Relaxed structures from a DFT study of these cases:
- tetrakis(dimethylamido)hafnium adsorbed on a full inhibitor layer of CF3COOH (bound by CF3COOH → C2O2F3* + ½ H2; 6.3 per nm²) on bare Ru(0001)
- the reaction Hf(NMe2)4 → C8H23HfN4* + H* (by C-H scission; Hf(NMe2)4 = tetrakis(dimethylamido)hafnium) at a full inhibitor layer of CF3COOH (bound by CF3COOH → C2O2F3* + ½ H2; 6.3 per nm²) on bare Ru(0001)
- the reaction [C2F3O2]* + Hf(NMe2)4 → NMe2* + [C2F3O2]Hf(NMe2)3* (Hf(NMe2)4 = tetrakis(dimethylamido)hafnium) at a full inhibitor layer of CF3COOH (bound by CF3COOH → C2O2F3* + ½ H2; 6.3 per nm²) on bare Ru(0001)
- the reaction Hf(NMe2)4 → Hf(NMe2)3* + NMe2* (Hf(NMe2)4 = tetrakis(dimethylamido)hafnium) at a full inhibitor layer of CF3COOH (bound by CF3COOH → C2O2F3* + ½ H2; 6.3 per nm²) on bare Ru(0001)
- tetrakis(dimethylamido)hafnium adsorbed on a full inhibitor layer of CF3COOH (bound by CF3COOH → C2O2F3* + ½ H2; 6.3 per nm²), less one molecule per cell, on bare Ru(0001)
- the reaction Hf(NMe2)4 → C8H23HfN4* + H* (by C-H scission; Hf(NMe2)4 = tetrakis(dimethylamido)hafnium) at a full inhibitor layer of CF3COOH (bound by CF3COOH → C2O2F3* + ½ H2; 6.3 per nm²), less one molecule per cell, on bare Ru(0001)
- the reaction [C2F3O2]* + Hf(NMe2)4 → NMe2* + [C2F3O2]Hf(NMe2)3* (Hf(NMe2)4 = tetrakis(dimethylamido)hafnium) at a full inhibitor layer of CF3COOH (bound by CF3COOH → C2O2F3* + ½ H2; 6.3 per nm²), less one molecule per cell, on bare Ru(0001)
- the reaction Hf(NMe2)4 → Hf(NMe2)3* + NMe2* (Hf(NMe2)4 = tetrakis(dimethylamido)hafnium) at a full inhibitor layer of CF3COOH (bound by CF3COOH → C2O2F3* + ½ H2; 6.3 per nm²), less one molecule per cell, on bare Ru(0001)

They can include metastable forms and reference structures, such as a clean host or a free molecule. Learned potentials proposed many of the starting structures, and made any amorphous part.

A slab (C28F30H24HfN4O20Ru100), relaxed in r2SCAN+rVV10 with the first 50 atoms held:
207
Lattice="13.485 0 0 -6.7425 11.6784 0 0 0 32.5" pbc="T T F"
Ru 0 1.557 6
Ru 2.697 1.557 6
Ru 5.394 1.557 6
Ru 8.091 1.557 6
Ru 10.788 1.557 6
Ru -1.349 3.893 6
Ru 1.348 3.893 6
Ru 4.045 3.893 6
Ru 6.742 3.893 6
Ru 9.439 3.893 6
Ru -2.697 6.229 6
Ru 0 6.229 6
Ru 2.697 6.229 6
Ru 5.394 6.229 6
Ru 8.091 6.229 6
Ru -4.046 8.564 6
Ru -1.349 8.564 6
Ru 1.348 8.564 6
Ru 4.045 8.564 6
Ru 6.742 8.564 6
Ru -5.394 10.9 6
Ru -2.697 10.9 6
Ru 0 10.9 6
Ru 2.697 10.9 6
Ru 5.394 10.9 6
Ru 1.348 0.779 8.126
Ru 4.045 0.779 8.126
Ru 6.742 0.779 8.126
Ru 9.439 0.779 8.126
Ru 12.136 0.779 8.126
Ru 0 3.114 8.126
Ru 2.697 3.114 8.126
Ru 5.394 3.114 8.126
Ru 8.091 3.114 8.126
Ru 10.788 3.114 8.126
Ru -1.349 5.45 8.126
Ru 1.348 5.45 8.126
Ru 4.045 5.45 8.126
Ru 6.742 5.45 8.126
Ru 9.439 5.45 8.126
Ru -2.697 7.786 8.126
Ru 0 7.786 8.126
Ru 2.697 7.786 8.126
Ru 5.394 7.786 8.126
Ru 8.091 7.786 8.126
Ru -4.046 10.121 8.126
Ru -1.349 10.121 8.126
Ru 1.348 10.121 8.126
Ru 4.045 10.121 8.126
Ru 6.742 10.121 8.126
Ru 9.439 3.895 10.249
Ru 5.394 10.894 10.248
Ru 0.002 1.56 10.251
Ru 2.696 1.555 10.258
Ru 5.398 1.551 10.256
Ru 8.093 1.557 10.267
Ru 10.782 1.56 10.254
Ru -1.344 3.893 10.26
Ru 1.348 3.891 10.261
Ru 4.043 3.895 10.25
Ru 6.749 3.897 10.257
Ru -2.698 6.233 10.258
Ru 0 6.229 10.263
Ru 2.694 6.227 10.257
Ru 5.397 6.22 10.254
Ru 8.086 6.224 10.262
Ru -4.052 8.564 10.258
Ru -1.346 8.558 10.252
Ru 1.348 8.564 10.265
Ru 4.039 8.565 10.252
Ru 6.743 8.57 10.253
Ru -5.394 10.899 10.262
Ru -2.702 10.902 10.251
Ru 0.004 10.91 10.256
Ru 2.695 10.9 10.263
Ru 1.328 0.773 12.293
Ru 4.053 0.782 12.299
Ru 6.745 0.801 12.323
Ru 9.47 0.762 12.315
Ru 12.132 0.81 12.252
Ru -0.008 3.111 12.319
Ru 2.733 3.091 12.304
Ru 5.399 3.134 12.255
Ru 8.099 3.108 12.308
Ru 10.803 3.084 12.267
Ru 1.335 5.432 12.295
Ru 9.46 5.436 12.297
Ru -1.379 5.455 12.303
Ru 4.048 5.457 12.294
Ru 6.741 5.459 12.323
Ru -2.702 7.808 12.288
Ru 0.003 7.803 12.317
Ru 2.718 7.763 12.304
Ru 5.395 7.804 12.253
Ru 8.065 7.779 12.296
Ru -4.024 10.103 12.303
Ru -1.345 10.143 12.252
Ru 1.327 10.114 12.301
Ru 4.05 10.127 12.299
Ru 6.738 10.137 12.316
O 1.242 5.254 14.346
O 1.188 0.64 14.362
O 9.71 0.587 14.412
O 4.056 0.943 14.375
O 6.85 1.032 14.417
O 2.984 2.921 14.396
O 8.028 2.953 14.384
O 0.17 3.269 14.403
O 9.652 5.295 14.381
O -1.589 5.384 14.396
O 4.048 5.638 14.361
O 6.836 5.667 14.427
O 2.93 7.592 14.393
O 7.908 7.646 14.374
O -2.727 7.978 14.358
O 0.098 8.007 14.419
O -3.811 9.946 14.396
O 1.174 9.985 14.374
O 4.041 10.287 14.371
O 6.838 10.35 14.42
C 3.61 1.971 14.929
C 7.498 1.964 14.947
C 0.747 4.252 14.916
C -2.71 5.226 14.931
C 7.432 6.633 14.947
C 3.584 6.656 14.917
C -3.171 9.003 14.92
C 0.698 8.97 14.943
C -6.036 11.31 14.934
C 3.602 11.313 14.934
C 3.992 2.174 16.418
C 0.943 4.276 16.443
C -2.681 4.785 16.416
C 4 6.867 16.392
C -2.734 9.195 16.392
C 4.032 11.517 16.408
F 11.369 1.041 16.472
C 7.712 1.917 16.478
F 4.603 3.36 16.51
F -1.897 3.697 16.499
C 7.669 6.632 16.476
F 4.598 8.06 16.466
C 0.948 8.946 16.47
F -2.115 10.379 16.461
C -5.766 11.295 16.454
F -4.459 11.515 16.639
F 9.004 2.096 16.743
F 2.236 4.506 16.706
F 8.976 6.862 16.694
F -1.876 8.245 16.746
F 2.248 9.179 16.683
F 4.833 1.231 16.828
F 4.869 5.932 16.766
F 4.915 10.593 16.774
F 9.607 4.45 16.86
F 7.333 0.753 16.991
F 0.587 3.137 17.018
F 0.252 5.271 16.999
F 7.335 5.488 17.045
F 0.627 7.78 17.007
F 7.398 10.139 17.013
F 0.324 0.592 17.09
F 7.041 2.895 17.093
F 7.005 7.619 17.077
F 0.273 9.906 17.102
F -2.188 5.726 17.217
F 2.953 2.175 17.252
F 2.993 6.85 17.261
F -3.729 9.188 17.274
F 3.039 11.491 17.288
H 12.106 2.007 18.608
H 3.852 4.851 18.69
H -2.851 11.229 18.813
H -4.561 11.107 19.23
H -0.774 3.496 19.329
H 1.522 5.633 19.273
H 6.164 11.484 19.532
C -1.072 2.47 19.551
H 4.537 3.499 19.589
C -3.562 11.236 19.648
C 3.899 4.381 19.676
H 5.356 1.038 20.132
N 2.58 4.016 20.143
N 0.015 1.741 20.17
H 11.532 2.503 20.209
C 1.688 5.154 20.246
H -3.338 10.363 20.279
C 13.145 0.361 20.449
N 3.273 0.79 20.395
H 4.383 5.096 20.358
H 0.711 4.849 20.639
Hf 1.875 2.227 20.77
C 4.601 0.998 20.931
H 2.09 5.916 20.929
H -6.252 11.512 20.941
H 12.276 0.292 21.12
H 4.66 1.937 21.491
H 4.89 0.189 21.617
N 1.802 2.442 22.827
H 3.515 3.652 22.897
H 0.07 1.296 23.123
C 2.797 3.178 23.571
C 0.817 1.846 23.698
H 2.336 3.974 24.176
H 3.351 2.528 24.265
H 0.289 2.61 24.289
H 1.279 1.151 24.415

A slab (C28F30H24HfN4O20Ru100), relaxed in r2SCAN+rVV10 with the first 50 atoms held:
207
Lattice="13.485 0 0 -6.7425 11.6784 0 0 0 32.5" pbc="T T F"
Ru 0 1.557 6
Ru 2.697 1.557 6
Ru 5.394 1.557 6
Ru 8.091 1.557 6
Ru 10.788 1.557 6
Ru -1.349 3.893 6
Ru 1.348 3.893 6
Ru 4.045 3.893 6
Ru 6.742 3.893 6
Ru 9.439 3.893 6
Ru -2.697 6.229 6
Ru 0 6.229 6
Ru 2.697 6.229 6
Ru 5.394 6.229 6
Ru 8.091 6.229 6
Ru -4.046 8.564 6
Ru -1.349 8.564 6
Ru 1.348 8.564 6
Ru 4.045 8.564 6
Ru 6.742 8.564 6
Ru -5.394 10.9 6
Ru -2.697 10.9 6
Ru 0 10.9 6
Ru 2.697 10.9 6
Ru 5.394 10.9 6
Ru 1.348 0.779 8.126
Ru 4.045 0.779 8.126
Ru 6.742 0.779 8.126
Ru 9.439 0.779 8.126
Ru 12.136 0.779 8.126
Ru 0 3.114 8.126
Ru 2.697 3.114 8.126
Ru 5.394 3.114 8.126
Ru 8.091 3.114 8.126
Ru 10.788 3.114 8.126
Ru -1.349 5.45 8.126
Ru 1.348 5.45 8.126
Ru 4.045 5.45 8.126
Ru 6.742 5.45 8.126
Ru 9.439 5.45 8.126
Ru -2.697 7.786 8.126
Ru 0 7.786 8.126
Ru 2.697 7.786 8.126
Ru 5.394 7.786 8.126
Ru 8.091 7.786 8.126
Ru -4.046 10.121 8.126
Ru -1.349 10.121 8.126
Ru 1.348 10.121 8.126
Ru 4.045 10.121 8.126
Ru 6.742 10.121 8.126
Ru 4.043 3.896 10.25
Ru 9.439 3.895 10.249
Ru 5.394 10.894 10.248
Ru 0.002 1.56 10.251
Ru 2.695 1.555 10.256
Ru 5.399 1.551 10.254
Ru 8.093 1.557 10.267
Ru 10.782 1.56 10.254
Ru -1.345 3.893 10.26
Ru 1.347 3.891 10.26
Ru 6.749 3.897 10.257
Ru -2.698 6.234 10.258
Ru 0 6.229 10.263
Ru 2.695 6.227 10.258
Ru 5.397 6.22 10.255
Ru 8.086 6.225 10.262
Ru -4.051 8.564 10.259
Ru -1.345 8.557 10.253
Ru 1.349 8.563 10.266
Ru 4.039 8.565 10.254
Ru 6.743 8.57 10.254
Ru -5.394 10.899 10.262
Ru -2.702 10.901 10.25
Ru 0.005 10.909 10.256
Ru 2.695 10.9 10.263
Ru 1.329 0.772 12.293
Ru 4.054 0.781 12.292
Ru 6.746 0.802 12.322
Ru 9.471 0.762 12.315
Ru 12.132 0.81 12.252
Ru -0.008 3.11 12.319
Ru 2.732 3.091 12.299
Ru 5.4 3.134 12.254
Ru 8.1 3.108 12.308
Ru 10.803 3.084 12.267
Ru 1.335 5.431 12.296
Ru 9.459 5.438 12.295
Ru -1.379 5.455 12.303
Ru 4.049 5.457 12.298
Ru 6.741 5.459 12.324
Ru -2.702 7.809 12.291
Ru 0.003 7.802 12.317
Ru 2.719 7.762 12.309
Ru 5.395 7.805 12.254
Ru 8.065 7.779 12.296
Ru -4.023 10.104 12.304
Ru -1.345 10.143 12.252
Ru 1.327 10.114 12.302
Ru 4.05 10.127 12.299
Ru 6.738 10.138 12.318
O 1.236 5.249 14.347
O 1.195 0.639 14.363
O 9.711 0.588 14.413
O 4.061 0.938 14.363
O 6.851 1.037 14.417
O 2.985 2.916 14.383
O 8.033 2.955 14.383
O 0.163 3.265 14.405
O 9.646 5.306 14.376
O -1.595 5.389 14.395
O 4.047 5.631 14.368
O 6.832 5.669 14.427
O 2.932 7.585 14.401
O 7.906 7.648 14.373
O -2.726 7.985 14.363
O 0.098 8.006 14.419
O -3.81 9.952 14.399
O 1.173 9.984 14.374
O 4.039 10.287 14.372
O 6.838 10.352 14.422
C 3.615 1.967 14.914
C 7.5 1.968 14.946
C 0.738 4.248 14.918
C -2.717 5.236 14.928
C 3.578 6.646 14.928
C 7.428 6.636 14.947
C -3.173 9.009 14.926
C 0.697 8.97 14.943
C -6.032 11.311 14.936
C 3.6 11.313 14.935
C 3.99 2.176 16.398
C 0.927 4.283 16.446
C -2.694 4.787 16.409
C 3.977 6.847 16.412
C -2.742 9.199 16.402
C 4.024 11.509 16.412
F 11.366 1.031 16.487
C 7.71 1.921 16.478
F 4.609 3.358 16.486
F -1.913 3.695 16.479
C 7.661 6.638 16.476
F 4.583 8.036 16.494
C 0.943 8.95 16.47
F -2.124 10.381 16.48
C -5.767 11.298 16.458
F -4.459 11.51 16.649
F 9.003 2.092 16.747
F 2.221 4.509 16.709
F 8.968 6.863 16.697
F 2.244 9.174 16.685
F 4.815 1.23 16.83
F 9.592 4.449 16.846
F 4.833 5.906 16.799
F -1.886 8.246 16.755
F 4.902 10.58 16.775
F 7.323 0.762 16.992
F 0.562 3.154 17.035
F 0.24 5.288 16.988
F 7.321 5.496 17.046
F 0.611 7.79 17.013
F 7.386 10.149 17.022
F 0.327 0.606 17.084
F 7.043 2.904 17.089
F 6.999 7.628 17.072
F 0.274 9.919 17.094
F 2.934 2.194 17.21
F -2.201 5.716 17.221
F 2.959 6.837 17.267
F -3.739 9.189 17.282
F 3.027 11.483 17.288
H 11.922 2.328 18.552
H 3.794 4.286 18.765
H 2.41 0.725 19.003
H 12.363 0.004 19.168
H 1.557 5.35 19.304
H -0.849 3.638 19.492
H -4.419 10.708 19.481
H -2.866 11.571 19.523
C -1.292 2.643 19.566
H 4.294 2.869 19.701
C -3.943 11.669 19.72
C 3.792 3.837 19.763
H 11.258 2.721 20.141
C 12.558 0.365 20.187
N -0.378 1.703 20.173
N 2.445 3.678 20.271
C 1.717 4.935 20.307
H 4.388 4.489 20.418
H 11.6 0.329 20.729
H 6.507 11.341 20.66
H 0.729 4.802 20.77
H 2.249 5.692 20.901
N 2.52 0.411 21.081
Hf 1.445 2.12 21.069
H -4.204 10.16 21.932
H -2.669 11.031 22.034
C -3.76 11.157 22.077
N 1.046 2.607 23.006
H -0.046 0.812 23.141
H -4.021 11.508 23.076
H 2.061 4.425 23.205
C 0.208 1.687 23.748
C 1.425 3.758 23.789
H -0.738 2.154 24.058
H 0.545 4.328 24.124
H 0.712 1.326 24.657
H 1.981 3.464 24.692

A slab (C28F30H24HfN4O20Ru100), relaxed in r2SCAN+rVV10 with the first 50 atoms held:
207
Lattice="13.485 0 0 -6.7425 11.6784 0 0 0 32.5" pbc="T T F"
Ru 0 1.557 6
Ru 2.697 1.557 6
Ru 5.394 1.557 6
Ru 8.091 1.557 6
Ru 10.788 1.557 6
Ru -1.349 3.893 6
Ru 1.348 3.893 6
Ru 4.045 3.893 6
Ru 6.742 3.893 6
Ru 9.439 3.893 6
Ru -2.697 6.229 6
Ru 0 6.229 6
Ru 2.697 6.229 6
Ru 5.394 6.229 6
Ru 8.091 6.229 6
Ru -4.046 8.564 6
Ru -1.349 8.564 6
Ru 1.348 8.564 6
Ru 4.045 8.564 6
Ru 6.742 8.564 6
Ru -5.394 10.9 6
Ru -2.697 10.9 6
Ru 0 10.9 6
Ru 2.697 10.9 6
Ru 5.394 10.9 6
Ru 1.348 0.779 8.126
Ru 4.045 0.779 8.126
Ru 6.742 0.779 8.126
Ru 9.439 0.779 8.126
Ru 12.136 0.779 8.126
Ru 0 3.114 8.126
Ru 2.697 3.114 8.126
Ru 5.394 3.114 8.126
Ru 8.091 3.114 8.126
Ru 10.788 3.114 8.126
Ru -1.349 5.45 8.126
Ru 1.348 5.45 8.126
Ru 4.045 5.45 8.126
Ru 6.742 5.45 8.126
Ru 9.439 5.45 8.126
Ru -2.697 7.786 8.126
Ru 0 7.786 8.126
Ru 2.697 7.786 8.126
Ru 5.394 7.786 8.126
Ru 8.091 7.786 8.126
Ru -4.046 10.121 8.126
Ru -1.349 10.121 8.126
Ru 1.348 10.121 8.126
Ru 4.045 10.121 8.126
Ru 6.742 10.121 8.126
Ru 8.089 1.556 10.247
Ru 4.048 3.887 10.247
Ru 6.738 3.901 10.242
Ru 2.692 6.225 10.247
Ru 5.396 6.22 10.245
Ru 4.037 8.566 10.244
Ru 2.701 10.895 10.246
Ru 5.404 10.9 10.243
Ru 2.692 1.549 10.26
Ru 5.394 1.549 10.258
Ru -0.003 1.562 10.26
Ru 10.788 1.558 10.26
Ru -1.338 3.898 10.254
Ru 1.343 3.886 10.257
Ru 9.441 3.9 10.252
Ru -2.703 6.235 10.27
Ru -0.001 6.227 10.252
Ru 8.089 6.226 10.266
Ru -4.049 8.561 10.266
Ru -1.354 8.561 10.272
Ru 1.349 8.571 10.265
Ru 6.744 8.569 10.252
Ru -5.392 10.901 10.259
Ru -2.686 10.898 10.259
Ru 0.01 10.894 10.269
Ru 5.387 7.8 12.246
Ru 1.307 0.77 12.31
Ru 4.032 0.777 12.298
Ru 6.751 0.789 12.293
Ru 9.458 0.81 12.281
Ru 12.105 0.799 12.266
Ru -0.016 3.114 12.343
Ru 2.716 3.082 12.285
Ru 5.437 3.109 12.292
Ru 8.125 3.121 12.262
Ru 10.798 3.08 12.284
Ru 1.329 5.428 12.278
Ru 4.04 5.441 12.267
Ru 9.449 5.437 12.313
Ru -1.384 5.465 12.304
Ru 6.744 5.462 12.315
Ru 2.711 7.749 12.294
Ru -2.727 7.809 12.329
Ru -0.001 7.791 12.292
Ru 8.051 7.777 12.303
Ru -4.028 10.114 12.281
Ru -1.297 10.111 12.326
Ru 4.072 10.126 12.279
Ru 6.74 10.134 12.311
Ru 1.421 10.154 12.33
H 9.457 2.334 13.389
O 1.217 5.294 14.327
O 3.994 5.54 14.32
O 0 7.932 14.347
O -3.962 10 14.327
O 4.059 10.101 14.345
O 1.06 0.646 14.428
O 3.913 0.919 14.38
O 6.788 1.013 14.365
O 2.843 2.906 14.353
O 5.777 3.034 14.375
O 9.617 5.315 14.436
O -1.624 5.494 14.398
O 6.795 5.665 14.426
O 2.9 7.517 14.372
O 7.794 7.681 14.398
O -0.986 9.961 14.436
O 6.736 10.336 14.433
O 0.111 3.335 14.497
O -2.901 8.021 14.481
O 1.829 10.323 14.482
C 3.441 1.952 14.901
C 6.409 2.083 14.89
C 0.701 4.336 14.947
C 3.538 6.561 14.875
C -0.392 8.972 14.925
C -3.42 9.057 14.948
C -2.734 5.364 14.961
C 7.338 6.654 14.96
C 2.979 10.233 14.964
C -6.244 11.341 14.966
H 11.705 1.703 15.576
H 10.449 2.914 15.674
H 9.99 1.258 15.78
F 8.238 2.82 15.998
C 10.769 1.957 16.059
F 4.799 7.884 16.204
C 7.017 2.302 16.283
C 4.011 6.792 16.312
C 3.667 2.161 16.407
C -0.019 8.973 16.425
C 0.927 4.531 16.466
C -2.621 5.136 16.49
C 7.583 6.607 16.492
F 1.292 8.77 16.531
C -3.464 9.34 16.466
C 3.212 10.489 16.493
C -6.295 11.424 16.516
F 4.191 3.358 16.61
F 4.364 11.169 16.601
F -1.635 4.249 16.689
F 2.222 4.644 16.715
F 8.885 6.848 16.688
F -2.959 10.555 16.685
F 4.752 5.798 16.78
F -4.745 9.313 16.849
F -0.268 0.889 16.9
F 7.176 1.145 16.923
F 4.496 1.246 16.922
F 0.36 5.647 16.908
F 9.766 4.61 17.031
F 7.301 5.419 17.001
F -0.333 10.115 17.03
F 2.23 11.25 16.985
F -5.109 11.62 17.036
F 2.522 2.114 17.085
F 6.445 3.14 17.119
F -0.569 7.961 17.087
F 6.603 10.404 17.102
F 0.477 3.486 17.22
F -2.287 6.216 17.166
F 3.045 7.03 17.189
F 6.927 7.528 17.196
F -2.82 8.507 17.252
F 3.352 9.459 17.309
N 10.948 2.027 17.522
H 8.916 1.858 17.901
C 9.923 1.994 18.27
H -0.665 4.958 18.963
H 3.834 11.342 18.994
H 2.957 0.8 19.138
Hf -0.708 1.921 19.083
H 10.057 2.1 19.346
H 2.858 3.274 19.319
N 1.24 1.944 19.637
H -5.212 11.534 19.582
H -2.207 5.337 19.727
C 2.081 0.773 19.798
H 1.355 4.039 19.846
H 4.738 10.053 19.78
C -1.244 4.83 19.877
C 4.371 11.08 19.9
C 1.976 3.15 19.963
N 12.208 0.323 20.156
N -1.432 3.429 20.207
H -0.714 5.359 20.682
H 3.655 11.083 20.734
H 2.452 0.704 20.832
H 2.328 3.127 21.005
H 10.298 3.759 21.337
C 11.293 3.298 21.435
H 6.553 10.644 21.364
C 6.119 11.652 21.41
H 0.167 0.683 21.65
H 11.161 2.248 21.7
H 5.39 11.658 22.232
H -1.687 3.802 22.272

A slab (C28F30H24HfN4O20Ru100), relaxed in r2SCAN+rVV10 with the first 50 atoms held:
207
Lattice="13.485 0 0 -6.7425 11.6784 0 0 0 32.5" pbc="T T F"
Ru 0 1.557 6
Ru 2.697 1.557 6
Ru 5.394 1.557 6
Ru 8.091 1.557 6
Ru 10.788 1.557 6
Ru -1.349 3.893 6
Ru 1.348 3.893 6
Ru 4.045 3.893 6
Ru 6.742 3.893 6
Ru 9.439 3.893 6
Ru -2.697 6.229 6
Ru 0 6.229 6
Ru 2.697 6.229 6
Ru 5.394 6.229 6
Ru 8.091 6.229 6
Ru -4.046 8.564 6
Ru -1.349 8.564 6
Ru 1.348 8.564 6
Ru 4.045 8.564 6
Ru 6.742 8.564 6
Ru -5.394 10.9 6
Ru -2.697 10.9 6
Ru 0 10.9 6
Ru 2.697 10.9 6
Ru 5.394 10.9 6
Ru 1.348 0.779 8.126
Ru 4.045 0.779 8.126
Ru 6.742 0.779 8.126
Ru 9.439 0.779 8.126
Ru 12.136 0.779 8.126
Ru 0 3.114 8.126
Ru 2.697 3.114 8.126
Ru 5.394 3.114 8.126
Ru 8.091 3.114 8.126
Ru 10.788 3.114 8.126
Ru -1.349 5.45 8.126
Ru 1.348 5.45 8.126
Ru 4.045 5.45 8.126
Ru 6.742 5.45 8.126
Ru 9.439 5.45 8.126
Ru -2.697 7.786 8.126
Ru 0 7.786 8.126
Ru 2.697 7.786 8.126
Ru 5.394 7.786 8.126
Ru 8.091 7.786 8.126
Ru -4.046 10.121 8.126
Ru -1.349 10.121 8.126
Ru 1.348 10.121 8.126
Ru 4.045 10.121 8.126
Ru 6.742 10.121 8.126
Ru 6.741 3.895 10.235
Ru 8.089 6.224 10.248
Ru 6.739 8.567 10.247
Ru 2.706 10.894 10.247
Ru 5.4 10.896 10.247
Ru 5.394 1.549 10.257
Ru -0.003 1.559 10.256
Ru 2.691 1.554 10.264
Ru 8.089 1.555 10.25
Ru 10.788 1.56 10.26
Ru -1.343 3.904 10.257
Ru 1.346 3.886 10.255
Ru 4.045 3.891 10.256
Ru 9.443 3.9 10.25
Ru -2.697 6.234 10.28
Ru -0.008 6.225 10.258
Ru 2.697 6.225 10.255
Ru 5.387 6.22 10.256
Ru -4.039 8.56 10.258
Ru -1.355 8.56 10.273
Ru 1.348 8.567 10.259
Ru 4.046 8.568 10.258
Ru -5.394 10.905 10.255
Ru -2.687 10.901 10.252
Ru 0.007 10.898 10.262
Ru 8.097 7.789 12.247
Ru 1.309 0.769 12.313
Ru 4.032 0.784 12.299
Ru 6.752 0.788 12.299
Ru 9.462 0.806 12.28
Ru 12.106 0.8 12.265
Ru -0.018 3.114 12.319
Ru 2.715 3.088 12.3
Ru 5.439 3.104 12.285
Ru 8.128 3.119 12.262
Ru 10.795 3.079 12.288
Ru 1.323 5.431 12.272
Ru 4.024 5.445 12.3
Ru 6.742 5.447 12.287
Ru -1.394 5.464 12.338
Ru 9.436 5.45 12.311
Ru -2.734 7.815 12.347
Ru -0.004 7.794 12.289
Ru 2.706 7.758 12.294
Ru 5.434 7.776 12.292
Ru -4.035 10.114 12.264
Ru -1.307 10.118 12.312
Ru 1.408 10.143 12.306
Ru 4.065 10.136 12.303
Ru 6.754 10.132 12.303
H 9.46 2.333 13.391
O 1.163 5.305 14.321
O -0.048 7.954 14.339
O -4.023 10.039 14.299
O 1.068 0.638 14.432
O 3.924 0.936 14.379
O 6.807 1.014 14.393
O 2.843 2.913 14.387
O 5.773 3.024 14.354
O 0.092 3.32 14.433
O 9.559 5.364 14.404
O 3.897 5.585 14.382
O 6.743 5.616 14.367
O 2.808 7.563 14.374
O 5.814 7.673 14.362
O -1.05 9.979 14.408
O 1.715 10.249 14.406
O 3.962 10.188 14.401
O 6.752 10.328 14.397
O -1.684 5.504 14.514
O -2.964 8.087 14.574
C 3.45 1.957 14.923
C 6.438 2.102 14.885
C 0.643 4.331 14.906
C 3.397 6.6 14.916
C 6.419 6.706 14.886
C -0.476 8.984 14.907
C 2.842 10.275 14.949
C -2.834 5.465 15.005
C -3.48 9.146 14.989
C -6.276 11.347 14.955
H 10.724 1.667 15.725
H -1.483 2.866 15.829
H 10.303 3.331 15.844
F 8.384 2.615 15.926
F 8.353 7.195 15.914
C 7.075 2.447 16.24
C 11.02 2.6 16.18
C 7.066 6.959 16.26
C 3.704 2.112 16.443
C 0.822 4.482 16.42
C 3.645 6.783 16.428
C -0.222 8.953 16.423
C -3.613 9.592 16.486
C 2.88 10.686 16.453
F -3.296 10.88 16.543
C -6.615 11.509 16.465
F 12.866 0.945 16.579
C -2.978 5.531 16.561
F 4.299 7.929 16.584
F 1.079 8.793 16.647
F 3.886 11.56 16.585
F 4.195 3.318 16.706
F 2.102 4.413 16.718
F 6.652 3.572 16.774
F -4.9 9.456 16.832
F 1.746 11.319 16.757
F 4.595 1.228 16.883
F 0.351 5.623 16.868
F 4.404 5.808 16.932
F 6.627 8.011 16.916
F 6.169 10.485 16.928
F 9.415 4.884 16.977
F -3.042 6.755 17.029
F -0.812 7.894 16.984
F -0.623 10.065 17.034
F 0.207 3.448 17.121
F 7.045 5.925 17.085
F 7.006 1.494 17.166
F 2.583 1.962 17.158
F -1.912 4.974 17.188
F 2.533 6.863 17.155
F 1.164 0.03 17.269
F -2.909 8.987 17.424
F 3.093 9.769 17.384
H 9.193 1.507 17.643
N 10.993 2.522 17.654
C 9.993 1.961 18.206
H 2.15 5.477 19.045
H 11.886 0.355 19.242
H 2.044 3.716 19.152
H 9.945 1.935 19.291
Hf -0.917 3.235 19.278
H 10.441 5.22 19.423
H 6.684 11.226 19.508
C 1.755 4.649 19.642
H 0.246 6.851 19.715
N 0.313 4.742 19.812
C 12.747 0.306 19.913
N -0.068 1.595 20.033
H 9.12 4.214 20.022
H 1.877 0.825 20.315
C 10.114 4.616 20.274
C -0.049 6.026 20.379
H -1.124 6.092 20.545
N 11.063 3.561 20.573
H 2.26 4.677 20.619
C 1.143 1.464 20.823
H 5.655 11.633 20.894
H 1.596 2.435 21.009
H 9.99 5.297 21.126
H 0.45 6.186 21.346
H 9.692 2.378 21.669
H 0.919 1.003 21.795
C 10.692 2.832 21.766
H 11.412 2.039 21.968
H 10.656 3.494 22.641
